Relaxed structures from a DFT study of interstitial Ni at the threading screw (c-type) dislocation in GaN (P63mc)

They can include metastable forms and reference structures, such as a clean host or a free molecule. Learned potentials proposed many of the starting structures, and made any amorphous part.

The defect in the dipole's cell (Ga336N336Ni, charge +1, net moment 1 μB), relaxed in r2SCAN:
673
Lattice="17.5781 -19.2567 2.5678 20.6375 19.2567 -2.5087 0 0 10.3674" pbc="T T T"
N 16.97 10.526 -1.351
N 15.391 13.284 -1.413
N 23.316 10.562 -1.3
N 24.899 13.33 -1.288
N 20.145 10.545 -1.248
N 18.559 13.3 -1.198
N 21.729 13.32 -1.162
N 23.301 16.091 -0.988
Ga 13.748 8.689 -0.932
Ga 26.517 8.737 -0.87
N 20.133 16.075 -0.948
Ga 15.349 11.434 -0.818
Ga 15.341 5.944 -0.668
Ga 24.912 5.993 -0.662
Ga 16.941 8.693 -0.694
Ga 23.326 8.729 -0.661
Ga 24.925 11.48 -0.725
Ga 20.135 8.711 -0.601
Ga 18.541 11.446 -0.627
Ga 21.734 11.466 -0.597
Ga 16.949 14.184 -0.585
Ga 18.537 5.959 -0.515
Ga 21.727 5.976 -0.511
Ga 20.138 14.203 -0.463
Ga 23.327 14.221 -0.507
Ga 16.946 3.211 -0.334
Ga 20.133 3.223 -0.283
Ga 23.311 3.24 -0.344
N 4.25 3.241 -0.248
Ga 18.545 16.945 -0.242
Ga 21.72 16.961 -0.221
Ga 12.194 0.462 0.016
Ga 15.376 0.467 -0.014
Ga 18.553 0.469 -0.004
Ga 21.713 0.479 0.002
Ga 24.843 0.499 -0.024
N 7.495 3.231 0.055
N 32.827 3.281 0.081
N 9.263 0.391 0.231
Ga 2.638 2.289 0.238
Ga 23.363 -2.273 0.36
N 30.892 0.736 0.42
Ga 5.83 2.287 0.353
Ga 34.452 2.269 0.438
Ga 13.821 -2.282 0.48
N 9.052 5.949 0.493
N 31.228 5.99 0.531
Ga 26.538 -2.261 0.585
N 10.618 8.703 0.68
Ga 24.964 -5.034 0.759
N 8.947 -3.143 0.779
N 10.738 3.214 0.799
N 29.498 3.328 0.767
N 29.653 8.748 0.763
N 7.431 -5.922 0.927
Ga 12.242 -5.018 0.913
Ga 10.633 -2.24 0.939
Ga 9.05 2.385 0.868
Ga 31.249 2.602 0.926
Ga 7.394 5.031 0.868
Ga 32.901 5.095 0.908
N 12.219 5.943 0.96
N 28.023 6.024 0.965
N 13.789 8.697 1.023
N 31.415 -3.201 1.105
Ga 8.985 7.776 1.138
N 26.47 8.757 1.084
N 15.385 11.445 1.135
Ga 10.65 -7.763 1.156
Ga 28.134 -5.048 1.158
N 24.893 11.507 1.23
N 5.817 -3.163 1.318
N 15.367 5.919 1.288
N 24.875 5.984 1.291
N 16.959 8.687 1.26
N 23.302 8.733 1.292
N 18.553 11.458 1.325
Ga 29.737 -7.808 1.422
Ga 9.063 -4.979 1.369
Ga 29.751 -2.342 1.441
N 13.795 3.136 1.429
N 26.423 3.242 1.358
Ga 10.581 5.022 1.382
Ga 29.662 5.131 1.391
N 18.544 5.934 1.439
N 21.716 5.953 1.442
N 20.133 8.706 1.352
N 21.722 11.483 1.356
N 16.98 14.213 1.366
N 23.308 14.256 1.447
Ga 7.477 -7.764 1.511
N 34.547 -3.192 1.507
Ni 29.627 0.086 1.476
Ga 12.161 7.783 1.522
N 20.14 14.234 1.49
Ga 31.337 -5.075 1.649
N 16.962 3.166 1.622
N 23.299 3.197 1.611
Ga 28.097 7.85 1.577
Ga 13.753 10.532 1.627
N 7.165 -0.37 1.662
N 27.858 0.467 1.673
N 20.136 3.182 1.672
Ga 26.517 10.586 1.73
N 18.556 16.989 1.712
N 21.719 17.002 1.733
Ga 5.879 -5.028 1.79
N 4.174 -0.391 1.808
Ga 26.494 5.105 1.846
Ga 15.343 7.779 1.827
Ga 15.364 13.257 1.818
Ga 7.401 -2.251 1.89
N 1.047 -0.412 1.859
N 33.022 -0.404 1.873
N 36.125 -0.419 1.926
N 15.403 0.395 1.941
N 24.871 0.427 1.933
Ga 28.019 2.363 1.902
Ga 13.747 5.025 1.858
Ga 24.916 7.833 1.862
Ga 16.948 10.524 1.879
Ga 23.33 10.568 1.931
Ga 24.93 13.326 1.942
N 12.246 0.29 1.971
N 18.568 0.419 1.951
N 21.73 0.429 1.957
Ga 12.225 2.219 2.047
Ga 18.539 7.789 1.99
Ga 21.731 7.808 2.002
Ga 20.14 10.542 1.983
Ga 18.55 13.274 2.031
Ga 16.943 5.04 2.089
Ga 23.319 5.07 2.088
Ga 21.737 13.301 2.068
Ga 4.258 -2.279 2.191
N 20.195 -2.328 2.249
Ga 32.95 -2.316 2.155
N 2.625 2.352 2.194
Ga 20.134 5.053 2.158
Ga 23.329 16.057 2.24
N 15.39 -16.033 2.342
N 18.61 -16.022 2.263
N 17.008 -2.337 2.272
N 23.387 -2.327 2.319
Ga 8.807 0.346 2.307
Ga 15.373 2.287 2.31
Ga 24.894 2.327 2.278
N 5.808 2.381 2.302
Ga 20.14 16.034 2.28
N 13.832 -2.36 2.431
Ga 18.549 2.299 2.389
Ga 21.726 2.311 2.388
N 34.456 2.344 2.399
N 17.004 -13.289 2.521
N 20.213 -13.285 2.515
N 18.609 -5.072 2.478
N 21.804 -5.07 2.519
N 18.609 -10.549 2.611
N 17.012 -7.809 2.633
N 20.21 -7.81 2.611
N 15.416 -5.079 2.584
N 26.6 -2.332 2.553
Ga 2.62 0.463 2.595
Ga 5.725 0.475 2.586
N 13.81 -13.261 2.687
N 23.425 -13.29 2.687
N 15.411 -10.541 2.699
N 21.815 -10.549 2.68
N 23.41 -7.807 2.741
N 24.999 -5.059 2.713
Ga 13.839 -0.458 2.748
Ga 16.991 -0.454 2.693
Ga 20.152 -0.448 2.692
Ga 23.306 -0.437 2.712
Ga 26.447 -0.419 2.713
Ga 34.58 0.437 2.717
Ga 37.699 0.453 2.681
Ga 17.022 -16.973 2.821
N 13.813 -7.81 2.806
Ga 31.615 0.598 2.756
N 8.966 2.272 2.824
N 31.279 2.489 2.832
N 7.423 5.06 2.821
N 25.016 -10.553 2.905
N 12.204 -10.526 2.936
N 12.231 -5.087 2.865
N 10.677 -2.419 2.899
N 32.869 5.117 2.863
N 26.601 -7.798 3.016
Ga 18.604 -3.203 2.97
Ga 21.782 -3.198 2.998
Ga 4.209 3.214 2.979
Ga 18.612 -14.22 3.071
Ga 21.796 -14.22 3.148
N 10.61 -7.763 3.113
N 28.197 -5.04 3.114
Ga 15.438 -3.209 3.064
Ga 10.716 -0.533 3.105
N 9.031 7.765 3.095
Ga 15.426 -14.221 3.155
Ga 20.203 -11.466 3.242
Ga 17.024 -5.958 3.203
Ga 20.2 -5.956 3.174
Ga 24.967 -3.179 3.156
Ga 17.02 -11.467 3.25
Ga 18.612 -8.712 3.258
Ga 21.793 -8.711 3.315
Ga 23.38 -5.951 3.293
N 9.01 -4.986 3.33
Ga 7.38 3.18 3.268
Ga 32.943 3.265 3.338
N 10.627 4.97 3.343
N 29.636 5.074 3.343
Ga 23.384 -11.47 3.396
Ga 13.84 -11.441 3.414
Ga 15.434 -8.708 3.352
N 29.782 -7.795 3.378
Ga 13.852 -5.967 3.389
Ga 12.3 -3.236 3.365
N 29.891 -2.378 3.389
Ga 24.972 -8.715 3.522
N 7.431 -7.745 3.468
N 12.204 7.749 3.48
N 28.066 7.817 3.533
Ga 12.241 -8.689 3.587
Ga 26.549 -5.951 3.577
N 31.402 -5.065 3.599
Ga 28.154 -3.193 3.636
N 13.791 10.523 3.582
Ga 10.652 -11.435 3.717
Ga 10.655 -5.924 3.735
N 5.844 -4.975 3.748
Ga 8.979 5.922 3.718
N 26.486 10.576 3.685
Ga 28.147 -8.717 3.849
N 7.43 -2.167 3.849
N 27.977 2.32 3.843
N 13.795 4.984 3.815
N 26.46 5.068 3.801
Ga 31.298 5.977 3.757
N 15.376 7.76 3.782
N 24.893 7.814 3.816
N 16.968 10.529 3.832
N 15.384 13.291 3.769
Ga 9.063 -8.676 3.92
Ga 29.662 3.246 3.944
N 18.553 7.776 3.942
Ga 10.571 8.692 3.907
N 20.143 10.546 3.936
N 23.314 10.566 3.885
N 24.897 13.333 3.897
Ga 29.739 -5.967 4.001
Ga 9.08 -3.159 3.984
N 12.24 2.176 3.991
Ga 10.563 3.136 3.993
N 16.965 5.01 4.043
N 23.304 5.042 4.042
N 21.726 7.794 3.955
Ga 29.702 8.738 3.992
N 18.557 13.3 3.983
N 21.726 13.322 4.022
N 32.999 -2.282 4.094
N 4.257 -2.23 4.146
Ga 29.828 -0.592 4.106
N 20.138 5.026 4.111
Ga 7.479 -5.92 4.155
N 24.878 2.29 4.232
Ga 12.152 5.927 4.188
Ga 28.101 5.998 4.202
N 20.124 16.079 4.236
N 23.297 16.094 4.196
Ga 31.375 -3.283 4.34
N 15.38 2.246 4.263
N 18.554 2.263 4.343
N 21.724 2.274 4.342
Ga 13.748 8.69 4.251
Ga 26.515 8.743 4.316
Ga 15.346 11.439 4.364
Ga 5.9 -3.172 4.544
N 2.653 0.503 4.547
N 5.852 0.537 4.518
Ga 15.341 5.945 4.515
Ga 24.91 6.001 4.524
Ga 16.94 8.695 4.489
Ga 23.324 8.733 4.524
Ga 24.924 11.483 4.46
N 16.971 -0.492 4.647
N 20.15 -0.485 4.646
N 37.691 0.492 4.635
Ga 26.49 3.282 4.594
Ga 20.134 8.712 4.583
Ga 18.54 11.446 4.556
Ga 21.732 11.468 4.587
Ga 16.946 14.183 4.593
Ga 34.543 -3.254 4.731
N 13.772 -0.508 4.704
N 23.308 -0.481 4.665
N 26.417 -0.468 4.673
N 31.393 0.403 4.703
N 34.533 0.48 4.672
Ga 13.739 3.198 4.652
Ga 18.537 5.96 4.669
Ga 21.727 5.977 4.673
Ga 20.134 14.205 4.72
Ga 23.325 14.223 4.677
N 17.016 -16.916 4.778
Ga 28.011 0.553 4.844
Ga 16.948 3.211 4.85
Ga 23.316 3.245 4.84
N 18.593 -3.228 4.925
Ga 7.509 -0.402 4.902
N 4.252 3.241 4.935
Ga 20.136 3.223 4.901
Ga 18.531 16.944 4.946
N 18.608 -14.173 5.025
N 15.388 -3.231 5.02
N 21.797 -3.226 4.955
Ga 4.266 -0.449 5.043
Ga 21.714 16.962 4.963
N 15.411 -14.175 5.11
N 21.803 -14.166 5.101
N 20.207 -5.966 5.128
N 25.01 -3.221 5.117
Ga 1.075 -0.464 5.091
Ga 32.967 -0.54 5.108
N 10.462 -0.404 5.085
N 17.007 -11.439 5.204
N 20.208 -11.438 5.195
N 18.608 -8.703 5.211
N 17.003 -5.965 5.157
N 23.413 -5.968 5.249
Ga 36.123 -0.487 5.165
Ga 12.194 0.463 5.2
Ga 15.378 0.467 5.17
Ga 18.558 0.47 5.181
Ga 21.727 0.482 5.187
Ga 24.873 0.515 5.152
N 7.496 3.229 5.239
N 23.41 -11.45 5.35
N 15.406 -8.697 5.305
N 21.812 -8.706 5.269
N 13.794 -5.958 5.345
N 12.164 -3.203 5.329
N 32.855 3.234 5.285
N 13.812 -11.423 5.368
N 9.262 0.39 5.416
Ga 2.641 2.288 5.423
Ga 18.615 -16.046 5.491
N 12.199 -8.691 5.544
N 25.012 -8.722 5.478
N 26.613 -5.964 5.534
Ga 17.001 -2.283 5.501
Ga 20.186 -2.28 5.477
Ga 23.37 -2.268 5.545
Ga 5.831 2.286 5.537
Ga 15.441 -16.051 5.562
N 28.255 -3.182 5.598
Ga 34.496 2.26 5.623
Ga 20.2 -13.294 5.745
N 10.611 -11.444 5.673
N 10.589 -5.928 5.694
Ga 18.607 -5.034 5.709
Ga 21.791 -5.033 5.748
Ga 13.822 -2.281 5.664
Ga 26.557 -2.253 5.75
N 9.051 5.945 5.676
N 31.243 5.97 5.713
Ga 17.023 -13.296 5.75
Ga 18.611 -10.541 5.842
N 28.197 -8.732 5.805
Ga 20.202 -7.788 5.842
Ga 15.424 -5.034 5.815
Ga 13.858 -13.269 5.923
Ga 23.379 -13.303 5.914
Ga 15.434 -10.531 5.932
Ga 21.793 -10.544 5.909
N 9.02 -8.688 5.876
Ga 17.02 -7.785 5.865
Ga 24.97 -5.026 5.942
Ga 31.304 2.29 5.934
N 29.627 3.203 5.902
N 10.618 8.694 5.863
N 29.66 8.734 5.947
Ga 13.835 -7.781 6.037
Ga 23.386 -7.792 5.971
N 29.792 -5.963 5.957
N 8.946 -3.141 5.963
N 10.738 3.211 5.984
Ga 24.977 -10.559 6.132
N 7.43 -5.918 6.111
Ga 12.242 -5.016 6.097
Ga 10.633 -2.239 6.123
Ga 9.051 2.383 6.051
Ga 7.394 5.029 6.051
Ga 32.894 5.048 6.098
N 12.22 5.939 6.144
Ga 12.244 -10.526 6.165
Ga 26.562 -7.796 6.241
N 28.074 5.963 6.156
N 13.792 8.687 6.207
Ga 10.651 -7.759 6.34
Ga 28.141 -5.026 6.323
N 31.38 -3.18 6.278
Ga 8.983 7.771 6.321
N 26.487 8.733 6.27
N 15.393 11.423 6.317
N 16.965 8.678 6.443
N 24.901 11.497 6.414
N 5.815 -3.161 6.503
N 15.37 5.915 6.472
N 24.905 5.954 6.478
N 20.14 8.698 6.536
N 23.314 8.72 6.477
N 18.561 11.445 6.508
N 21.728 11.476 6.54
N 16.995 14.183 6.546
Ga 29.737 -7.803 6.605
Ga 9.063 -4.977 6.554
N 13.797 3.134 6.613
N 26.51 3.168 6.551
Ga 10.581 5.02 6.566
Ga 29.72 5.031 6.554
N 18.55 5.928 6.623
N 21.73 5.943 6.627
N 23.313 14.252 6.631
Ga 7.477 -7.76 6.695
N 34.54 -3.194 6.685
Ga 29.71 -2.284 6.657
Ga 12.162 7.778 6.706
N 20.145 14.23 6.674
Ga 31.328 -5.056 6.829
N 7.163 -0.369 6.847
N 28.234 0.349 6.846
N 16.968 3.163 6.806
N 23.332 3.18 6.797
Ga 28.116 7.812 6.756
Ga 13.757 10.52 6.81
N 20.149 3.176 6.856
Ga 26.524 10.571 6.912
N 18.56 16.984 6.899
N 21.722 17.001 6.916
Ga 5.878 -5.026 6.974
N 1.031 -0.411 7.045
N 4.168 -0.39 6.993
Ga 13.749 5.022 7.042
Ga 26.53 5.058 7.025
Ga 15.346 7.773 7.011
Ga 24.93 7.813 7.045
Ga 15.378 13.231 6.999
Ga 7.4 -2.25 7.074
N 32.899 -0.416 7.073
N 36.079 -0.42 7.121
N 15.408 0.393 7.125
N 18.58 0.417 7.135
N 21.762 0.423 7.142
N 24.957 0.407 7.111
Ga 28.145 2.287 7.053
Ga 16.955 10.512 7.063
Ga 23.337 10.559 7.114
Ga 24.933 13.32 7.125
N 29.511 -0.341 7.175
N 12.247 0.288 7.155
Ga 12.227 2.217 7.231
Ga 18.545 7.783 7.174
Ga 21.739 7.8 7.186
Ga 20.148 10.534 7.167
Ga 18.563 13.258 7.215
Ga 32.926 -2.342 7.308
Ga 16.946 5.037 7.273
Ga 20.142 5.048 7.342
Ga 23.335 5.057 7.272
Ga 21.743 13.296 7.252
N 18.617 -16.021 7.446
Ga 4.255 -2.278 7.375
N 20.201 -2.329 7.433
N 2.621 2.352 7.378
Ga 23.332 16.056 7.423
N 15.411 -16.026 7.52
N 17.012 -2.338 7.455
N 23.403 -2.331 7.503
Ga 8.806 0.346 7.492
Ga 15.376 2.286 7.494
Ga 24.935 2.308 7.464
N 5.806 2.381 7.486
Ga 20.147 16.032 7.464
N 13.834 -2.361 7.615
Ga 18.557 2.298 7.573
Ga 21.744 2.306 7.572
N 34.448 2.333 7.581
N 17.006 -13.287 7.705
N 20.214 -13.285 7.699
N 18.609 -5.072 7.662
N 21.805 -5.069 7.702
N 26.638 -2.382 7.726
N 18.609 -10.549 7.795
N 17.011 -7.811 7.817
N 20.21 -7.81 7.795
N 15.416 -5.079 7.768
Ga 31.338 0.447 7.819
Ga 2.61 0.463 7.779
Ga 5.721 0.476 7.769
N 13.805 -13.279 7.878
N 23.425 -13.293 7.871
N 21.813 -10.55 7.863
N 15.408 -10.546 7.885
N 23.408 -7.81 7.925
N 24.999 -5.068 7.897
Ga 13.841 -0.459 7.932
Ga 16.997 -0.454 7.876
Ga 26.529 -0.467 7.877
Ga 20.168 -0.449 7.875
Ga 23.347 -0.442 7.894
Ga 34.5 0.433 7.889
Ga 37.671 0.451 7.861
Ga 17.033 -16.973 8.005
N 13.813 -7.813 7.99
N 12.231 -5.089 8.049
N 8.965 2.272 8.008
N 31.242 2.323 7.963
N 7.422 5.06 8.004
N 32.845 5.065 8.048
N 25.012 -10.562 8.087
N 12.203 -10.532 8.121
N 10.678 -2.42 8.082
N 26.592 -7.825 8.196
Ga 15.439 -3.209 8.248
Ga 18.608 -3.203 8.154
Ga 21.789 -3.197 8.182
Ga 4.206 3.213 8.162
Ga 15.43 -14.222 8.341
Ga 18.614 -14.22 8.256
Ga 21.795 -14.222 8.332
N 10.61 -7.767 8.297
N 28.179 -5.126 8.282
Ga 24.979 -3.187 8.342
Ga 10.716 -0.534 8.288
N 9.029 7.763 8.279
Ga 17.02 -11.467 8.435
Ga 20.202 -11.466 8.426
Ga 18.612 -8.712 8.442
Ga 17.024 -5.959 8.387
Ga 20.201 -5.955 8.357
Ga 15.432 -8.712 8.536
Ga 21.791 -8.713 8.499
Ga 23.376 -5.954 8.476
N 9.011 -4.988 8.514
Ga 12.3 -3.238 8.549
Ga 7.379 3.18 8.452
Ga 32.874 3.188 8.48
N 10.626 4.969 8.527
N 29.638 5.014 8.518
Ga 13.836 -11.454 8.599
Ga 23.381 -11.474 8.58
N 29.784 -7.818 8.562
Ga 13.852 -5.969 8.573
N 29.876 -2.612 8.584
Ga 24.964 -8.728 8.706
N 7.435 -7.751 8.652
N 12.203 7.748 8.664
N 28.07 7.8 8.711
Ga 12.24 -8.696 8.772
Ga 26.532 -5.989 8.76
N 31.421 -5.117 8.78
Ga 28.131 -3.321 8.842
N 13.792 10.521 8.767
Ga 10.655 -11.455 8.901
Ga 10.655 -5.928 8.919
N 5.847 -4.978 8.931
Ga 8.979 5.922 8.901
Ga 31.287 5.951 8.938
N 26.489 10.569 8.866
Ga 28.145 -8.729 9.032
N 7.43 -2.168 9.033
N 27.964 2.241 9.023
N 13.794 4.983 8.999
N 26.463 5.043 8.978
N 15.376 7.759 8.966
N 24.897 7.805 8.998
Ga 9.065 -8.686 9.104
N 18.554 7.775 9.126
N 21.727 7.791 9.138
Ga 10.57 8.69 9.091
Ga 29.747 -5.994 9.182
Ga 9.081 -3.161 9.167
Ga 29.543 -0.868 9.163
N 12.239 2.176 9.175
Ga 10.562 3.135 9.176
Ga 29.619 3.206 9.18
N 16.964 5.009 9.226
N 23.305 5.036 9.225
Ga 29.701 8.729 9.174
Ga 7.48 -5.925 9.338
N 33.033 -2.361 9.251
N 4.259 -2.231 9.33
N 20.137 5.025 9.294
N 15.378 2.245 9.447
N 24.868 2.27 9.415
Ga 12.151 5.926 9.371
Ga 28.099 5.983 9.378
Ga 31.399 -3.341 9.531
N 18.552 2.263 9.526
N 21.719 2.272 9.525
Ga 5.901 -3.174 9.728
N 31.303 -0.065 9.738
N 2.651 0.503 9.73
N 5.851 0.538 9.701
N 16.967 -0.493 9.83
N 20.141 -0.488 9.827
N 23.284 -0.491 9.842
N 26.339 -0.535 9.821
N 34.503 0.478 9.84
N 37.685 0.494 9.814
Ga 13.738 3.197 9.836
Ga 26.48 3.263 9.774
Ga 34.568 -3.296 9.916
N 13.771 -0.509 9.887
N 17.007 -16.918 9.962
N 18.59 -3.23 10.108
N 21.791 -3.231 10.138
Ga 7.508 -0.402 10.085
Ga 27.898 0.515 10.065
N 18.604 -14.176 10.21
N 15.387 -3.233 10.204
Ga 4.266 -0.448 10.226
N 15.405 -14.186 10.296
N 21.801 -14.167 10.285
N 17 -5.968 10.341
N 20.204 -5.969 10.311
N 25 -3.235 10.303
Ga 33.035 -0.657 10.268
Ga 1.073 -0.463 10.272
Ga 36.117 -0.481 10.338
N 10.462 -0.405 10.268
N 17.004 -11.444 10.388
N 20.206 -11.44 10.378
N 18.606 -8.706 10.394
N 23.409 -5.973 10.433
N 23.408 -11.452 10.534
N 15.402 -8.704 10.49
N 21.809 -8.709 10.453
N 13.793 -5.962 10.529
N 12.163 -3.205 10.512
N 13.803 -11.443 10.553
Ga 18.608 -16.05 10.675
N 12.197 -8.7 10.728
N 25.009 -8.726 10.663
N 26.606 -5.976 10.721
Ga 16.999 -2.284 10.685
Ga 20.182 -2.282 10.661
Ga 15.425 -16.062 10.751
N 28.223 -3.218 10.81
Ga 17.017 -13.301 10.934
Ga 20.197 -13.296 10.928
N 10.607 -11.464 10.858
N 10.589 -5.931 10.878
Ga 18.605 -5.036 10.892
Ga 21.787 -5.036 10.932
Ga 18.608 -10.544 11.026
N 28.195 -8.735 10.99
Ga 17.017 -7.789 11.048
Ga 20.2 -7.79 11.025
Ga 15.423 -5.036 10.999
Ga 13.838 -13.296 11.099
Ga 23.377 -13.304 11.098
Ga 15.427 -10.542 11.114
Ga 21.791 -10.546 11.093
N 9.02 -8.695 11.059
N 29.791 -5.967 11.142
Ga 13.832 -7.786 11.22
Ga 23.383 -7.795 11.155
Ga 24.975 -10.562 11.317
Ga 12.239 -10.537 11.347
Ga 26.559 -7.802 11.428
